Relaxed surfaces of SrIrAl4 (Pmma)

Miller indices refer to the conventional cell with roughly a = 7.9 Å, b = 4.1 Å, c = 7.3 Å. A slab's termination, or an adsorbate's site, needn't be the most stable one. Unless it was free, the lattice is the bulk crystal's, which may come from another functional.

A (001) slab (16 Al, 4 Ir and 4 Sr atoms), relaxed in r2SCAN:
24
Lattice="4.1134 0 0 0 7.9413 0 0 0 28.4178" pbc="T T F"
Sr 0 1.985 7.681
Al 2.057 4.551 8.566
Al 2.057 7.361 8.566
Ir 0 5.956 9.19
Al 2.057 1.985 10.192
Al 0 4 10.549
Al 0 7.912 10.549
Al 2.057 5.956 10.933
Ir 0 1.985 11.805
Al 2.057 0.529 12.58
Al 2.057 3.442 12.58
Sr 0 5.956 13.482
Sr 0 1.985 14.936
Al 2.057 4.499 15.838
Al 2.057 7.413 15.838
Ir 0 5.956 16.613
Al 2.057 1.985 17.485
Al 0 0.029 17.868
Al 0 3.941 17.868
Al 2.057 5.956 18.226
Ir 0 1.985 19.228
Al 2.057 0.58 19.852
Al 2.057 3.39 19.852
Sr 0 5.956 20.737

A (102) slab (64 Al, 16 Ir and 16 Sr atoms), relaxed in r2SCAN:
96
Lattice="4.1134 0 0 0 34.9637 0 0 0 28.6727" pbc="T T F"
Al 0 6.994 7.83
Al 2.057 1.54 7.967
Al 2.057 19.581 7.976
Al 2.057 4.431 8.319
Al 2.057 22.617 8.625
Sr 0 14.203 8.944
Al 2.057 16.983 8.916
Ir 0 18.539 8.994
Ir 0 0.524 9.076
Sr 0 9.877 9.075
Al 2.057 33.968 9.113
Al 0 2.895 9.289
Al 0 20.91 9.317
Sr 0 31.226 9.392
Ir 0 5.267 9.536
Al 2.057 6.951 9.648
Sr 0 26.975 9.709
Ir 0 23.193 9.981
Al 2.057 24.553 10.473
Al 2.057 1.268 10.64
Al 2.057 19.136 10.631
Al 2.057 12.08 10.678
Al 0 17.167 10.941
Al 2.057 4.357 11.008
Al 0 34.294 11.131
Al 2.057 15.131 11.278
Al 2.057 21.979 11.269
Al 2.057 29.286 11.251
Al 2.057 32.31 11.671
Al 2.057 9.404 11.893
Ir 0 11.019 11.988
Al 0 13.388 12.303
Sr 0 6.755 12.359
Al 2.057 26.725 12.49
Ir 0 28.314 12.584
Sr 0 2.396 12.811
Ir 0 15.718 12.817
Al 0 30.675 12.868
Al 2.057 17.353 12.987
Sr 0 19.984 12.969
Sr 0 24.121 13.002
Ir 0 33.036 13.138
Al 2.057 34.689 13.148
Al 2.057 11.726 13.449
Al 0 9.777 14.022
Al 2.057 14.707 14.019
Al 2.057 29.055 14.056
Al 2.057 4.801 14.208
Al 2.057 32.104 14.464
Al 2.057 7.85 14.617
Al 2.057 22.198 14.653
Al 0 27.128 14.651
Al 2.057 25.179 15.224
Al 2.057 2.216 15.525
Ir 0 3.87 15.535
Sr 0 12.784 15.67
Sr 0 16.921 15.703
Al 2.057 19.552 15.686
Al 0 6.23 15.804
Ir 0 21.187 15.855
Sr 0 34.509 15.862
Ir 0 8.591 16.089
Al 2.057 10.18 16.182
Sr 0 30.15 16.314
Al 0 23.517 16.37
Ir 0 25.886 16.685
Al 2.057 27.501 16.779
Al 2.057 4.595 17.002
Al 2.057 7.619 17.422
Al 2.057 14.926 17.403
Al 2.057 21.774 17.395
Al 0 2.611 17.542
Al 0 19.738 17.732
Al 2.057 32.548 17.665
Al 2.057 0.673 18.033
Al 2.057 17.769 18.042
Al 2.057 24.825 17.994
Al 2.057 12.352 18.199
Ir 0 13.712 18.691
Sr 0 9.93 18.964
Al 2.057 29.954 19.025
Ir 0 31.638 19.136
Sr 0 5.679 19.281
Al 0 15.995 19.356
Al 0 34.01 19.383
Ir 0 1.417 19.597
Al 2.057 2.937 19.559
Sr 0 27.028 19.597
Ir 0 18.366 19.679
Sr 0 22.702 19.728
Al 2.057 19.922 19.757
Al 2.057 14.288 20.048
Al 2.057 32.474 20.354
Al 2.057 0.402 20.706
Al 2.057 17.324 20.697
Al 0 29.911 20.843
